Relaxed point defects in Sr4CoIr3O12 (P-1)

Each is one defect in a periodic cell, named by the atoms that it adds and removes. Nearby atoms may have rearranged, and its site needn't be the most stable one. Unless it was free, the lattice is the bulk crystal's, which may come from another functional.

One O vacancy (Co4Ir12O47Sr16, net moment 29.9 μB), relaxed in r2SCAN:
79
Lattice="-5.5439 -5.4449 -7.8281 0.0612 -11.0811 0.052 -5.6339 5.479 7.8411" pbc="T T T"
Co -5.512 -10.992 -7.795
Co -5.512 -5.437 -7.776
Sr -5.55 -13.766 -5.99
Sr -5.485 -8.164 -5.913
O -5.876 -5.491 -5.905
O -5.602 -10.954 -5.82
O -4.363 -3.889 -4.315
O -3.925 -6.64 -4.189
O -6.566 -12.749 -3.881
O -3.798 -12.099 -3.948
Ir -5.521 -11.029 -3.881
O -4.477 -9.304 -3.936
Ir -8.313 -8.239 -3.857
Ir -5.563 -5.481 -3.919
Ir -8.347 -2.722 -3.892
O -7.24 -9.967 -3.747
O -6.694 -7.034 -3.467
O -7.097 -4.311 -3.486
O -3.182 -2.981 -1.969
O -5.443 -11.104 -1.938
O -8.712 -8.412 -1.905
O -3.056 -8.003 -1.935
Sr -5.631 -2.682 -1.898
O -8.611 -2.416 -1.938
Sr -2.753 -11.151 -1.806
Sr -8.326 -11.026 -1.775
Sr -5.539 -8.424 -1.785
Sr -8.446 -5.567 -1.829
Sr -2.685 -5.531 -1.837
O -6.946 -6.87 -0.284
O -6.889 -4.129 -0.266
O -1.347 -9.655 -0.196
O -1.43 -1.387 -0.225
O -1.38 -4.122 -0.089
O -6.934 -9.63 -0.028
Ir -2.77 -8.302 0.033
O -1.422 -6.909 0.019
O -9.697 -4.14 0.048
Ir -8.333 -2.762 0.022
Ir -2.789 -2.799 -0.005
O -6.991 -1.361 0.008
Co -5.587 0.007 0.023
O -4.107 -9.713 0.058
Ir -8.317 -8.271 0.053
O -4.183 -1.453 0.092
O -9.723 -6.937 0.155
O -4.207 -6.938 0.207
Co -5.598 -5.545 0.246
O -4.159 -4.232 0.169
O -9.667 -9.673 0.302
O -9.744 -1.392 0.271
Sr -2.805 -0.042 1.821
Sr -8.423 -5.528 1.934
Sr -2.698 -5.464 1.924
Sr -5.567 -2.723 1.868
Sr -8.334 0.078 1.893
O -2.506 -8.643 2.007
Sr -5.456 -8.292 2
O -7.914 -8.099 2.012
O -8.042 -3.066 1.993
O -2.403 -2.652 1.983
O -5.65 0.043 2.011
O -5.931 -5.606 2.098
O -3.938 -6.734 3.615
O -4.404 -3.953 3.621
O -3.845 -1.068 3.839
Ir -8.377 -2.781 3.947
Ir -5.585 -0.028 3.947
Ir -8.405 2.747 3.917
Ir -5.575 -5.578 3.997
O -6.637 -1.75 3.977
O -7.32 1.028 4.021
O -4.536 1.688 3.963
O -7.218 -4.42 4.307
O -6.729 -7.192 4.358
O -5.248 -5.55 5.907
O -5.537 -0.108 5.887
Sr -5.636 -2.897 5.953
Sr -5.562 2.726 6.062
